Relaxed surfaces of ZrSnCu2 (Fm-3m)

Miller indices refer to the conventional cell with roughly a = 6.3 Å. A slab's termination, or an adsorbate's site, needn't be the most stable one. Unless it was free, the lattice is the bulk crystal's, which may come from another functional.

A (110) slab (8 Cu, 4 Sn and 4 Zr atoms), relaxed in r2SCAN with the first 8 atoms held:
16
Lattice="4.5293 0 0 0 6.4054 0 0 0 21.794" pbc="T T F"
Sn 2.265 0 9.765
Cu 0 1.601 9.765
Zr 2.265 3.203 9.765
Cu 0 4.804 9.765
Zr 0 0 12.029
Cu 2.265 1.601 12.029
Sn 0 3.203 12.029
Cu 2.265 4.804 12.029
Sn 0 3.203 7.315
Cu 2.265 1.54 7.461
Cu 2.265 4.866 7.461
Zr 0 0 7.623
Zr 2.265 3.203 14.17
Cu 0 1.663 14.333
Cu 0 4.743 14.333
Sn 2.265 0 14.479

A (110) slab (8 Cu, 4 Sn and 4 Zr atoms), relaxed in r2SCAN with the first 8 atoms held:
16
Lattice="4.5293 0 0 0 6.4054 0 0 0 21.794" pbc="T T F"
Sn 0 3.203 6.065
Cu 2.265 1.54 6.211
Cu 2.265 4.866 6.211
Zr 0 0 6.373
Sn 2.265 0 8.515
Cu 0 1.601 8.515
Zr 2.265 3.203 8.515
Cu 0 4.804 8.515
Sn 0 3.203 10.746
Zr 0 0 10.807
Cu 2.265 1.496 10.776
Cu 2.265 4.909 10.776
Zr 2.265 3.203 12.857
Cu 0 1.678 13.09
Cu 0 4.727 13.09
Sn 2.265 0 13.248

A (110) slab with H added as an adsorbate (16 Cu, 1 H, 8 Sn and 8 Zr atoms), relaxed in r2SCAN with the first 16 atoms held:
33
Lattice="4.5293 6.4054 0 -4.5293 6.4054 0 0 0 21.794" pbc="T T F"
Sn 0 3.203 6.065
Sn 0 9.608 6.065
Cu -2.265 4.866 6.211
Cu 2.265 4.866 6.211
Cu -2.265 7.945 6.211
Cu 2.265 7.945 6.211
Zr 0 0 6.373
Zr 0 6.405 6.373
Cu 0 1.601 8.515
Zr -2.265 3.203 8.515
Zr 2.265 3.203 8.515
Cu 0 4.804 8.515
Sn -2.265 6.405 8.515
Sn 2.265 6.405 8.515
Cu 0 8.007 8.515
Cu 0 11.209 8.515
Sn 0 3.203 10.668
Sn -0.001 9.608 10.73
Cu -2.391 4.915 10.77
Cu 2.389 4.915 10.769
Cu -2.14 7.896 10.769
Cu 2.138 7.896 10.77
Zr -0.001 0.148 10.856
Zr -0.001 6.258 10.856
Zr -2.007 3.203 12.825
Zr 2.009 3.203 12.826
Cu 0.002 8.197 12.982
Cu 0.002 11.019 12.982
Sn -2.264 6.406 13.234
Sn 2.265 6.405 13.234
Cu 0.001 1.336 13.394
Cu 0.001 5.069 13.394
H 0 3.203 13.821

A (110) slab (16 Cu, 8 Sn and 8 Zr atoms), relaxed in r2SCAN with the first 16 atoms held:
32
Lattice="4.5293 6.4054 0 -4.5293 6.4054 0 0 0 21.794" pbc="T T F"
Sn 0 3.203 6.065
Sn 0 9.608 6.065
Cu -2.265 4.866 6.211
Cu 2.265 4.866 6.211
Cu -2.265 7.945 6.211
Cu 2.265 7.945 6.211
Zr 0 0 6.373
Zr 0 6.405 6.373
Cu 0 1.601 8.515
Zr -2.265 3.203 8.515
Zr 2.265 3.203 8.515
Cu 0 4.804 8.515
Sn -2.265 6.405 8.515
Sn 2.265 6.405 8.515
Cu 0 8.007 8.515
Cu 0 11.209 8.515
Sn 0 3.203 10.746
Sn 0 9.608 10.746
Zr -0.001 0.004 10.808
Cu -2.27 4.913 10.772
Cu 2.269 4.913 10.772
Zr -0.001 6.402 10.808
Cu -2.261 7.898 10.772
Cu 2.259 7.898 10.772
Zr -2.264 9.608 12.846
Zr 2.263 9.608 12.845
Cu 0 1.675 13.094
Cu 0 4.73 13.094
Cu 0 8.076 13.091
Cu 0 11.141 13.091
Sn -2.265 6.405 13.247
Sn 2.265 6.405 13.247
